Relaxed structures: I41/amd CaCrO4(110) on P63mc ZnO(10-10)

1 cell of CaCrO4(110) on 2 of ZnO(10-10), with [1-11] along [1-21-3]; the film is strained by +3.3% and +1.9% in the plane and −4.6% along its normal. The learned potential PET-MAD placed the film on the substrate, for up to three pairs of terminations. DFT then relaxed up to 6 Å on each side of the interface, with the rest of the substrate held and the rest of the film rigid, and the same atoms of each slab alone.

The strained slab of I41/amd CaCrO4(110) alone (8 Ca, 8 Cr and 32 O atoms), relaxed in r2SCAN+rVV10:
48
Lattice="3.232 5.2019 0 -3.232 5.2019 0 0 0 32" pbc="T T F"
O -0.281 0.63 6.525
O 0.845 4.148 6.52
Cr 1.903 4.983 7.421
Ca -1.325 4.979 7.587
O 0.876 5.937 8.341
O -0.297 9.219 8.322
O -0.749 3.265 8.989
O -1.909 6.692 8.99
Cr 0.289 2.38 9.91
Ca 0.287 7.584 9.872
O -0.672 1.42 10.824
O 1.253 3.345 10.815
O -2.182 3.939 11.48
O -0.479 6.028 11.481
Cr -1.328 4.982 12.4
Ca 1.908 4.979 12.407
O -0.165 4.287 13.358
O -2.489 5.673 13.364
O 1.452 6.888 13.774
O -0.874 8.275 13.772
Ca 0.291 2.382 14.727
Cr 0.288 7.581 14.732
O -2.156 3.487 15.658
O -0.504 6.475 15.658
O -0.545 0.889 16.34
O 1.111 3.875 16.344
Ca -1.324 4.978 17.274
Cr 1.904 4.982 17.268
O 0.743 5.673 18.232
O -0.165 9.489 18.225
O -0.874 3.074 18.64
O -1.78 6.888 18.641
Cr 0.288 2.379 19.6
Ca 0.291 7.584 19.594
O -0.57 1.339 20.52
O 1.141 3.419 20.523
O -2.288 4.02 21.187
O -0.364 5.945 21.189
Cr -1.327 4.981 22.096
Ca 1.905 4.983 22.131
O -0.296 4.091 23.016
O -2.36 5.869 23.017
O 1.316 6.622 23.683
O -0.736 8.544 23.673
Ca 0.292 2.379 24.411
Cr 0.288 7.585 24.59
O -1.896 3.232 25.487
O -0.768 6.745 25.487
